Relaxed surfaces of CdFCl (R-3m)

Miller indices refer to the conventional cell with roughly a = 3.8 Å, c = 26.7 Å. A slab's termination, or an adsorbate's site, needn't be the most stable one. Unless it was free, the lattice is the bulk crystal's, which may come from another functional.

A (0001) slab (4 Cd, 4 Cl and 4 F atoms), relaxed in r2SCAN+rVV10:
12
Lattice="3.8476 0 0 -1.9238 3.3321 0 0 0 28.9446" pbc="T T F"
Cl 0 0 7.121
Cd 0 2.221 8.507
F 1.924 1.111 9.332
F 0 2.221 10.796
Cd 1.924 1.111 11.62
Cl 0 0 13.001
Cl 0 2.221 15.943
Cd 1.924 1.111 17.325
F 0 0 18.149
F 1.924 1.111 19.612
Cd 0 0 20.437
Cl 0 2.221 21.823

A (0001) slab (6 Cd, 6 Cl and 6 F atoms), relaxed in r2SCAN+rVV10 with the first 6 atoms held:
18
Lattice="3.8476 0 0 -1.9238 3.3321 0 0 0 37.6602" pbc="T T F"
Cl 0 2.221 15.906
Cd 1.924 1.111 17.268
F 0 0 18.101
F 1.924 1.111 19.559
Cd 0 0 20.393
Cl 0 2.221 21.755
Cl 0 0 7.121
Cd 0 2.221 8.507
F 1.924 1.111 9.332
F 0 2.221 10.796
Cd 1.924 1.111 11.62
Cl 0 0 13.001
Cl 1.924 1.111 24.659
Cd 0 0 26.04
F 0 2.221 26.865
F 0 0 28.328
Cd 0 2.221 29.153
Cl 1.924 1.111 30.539
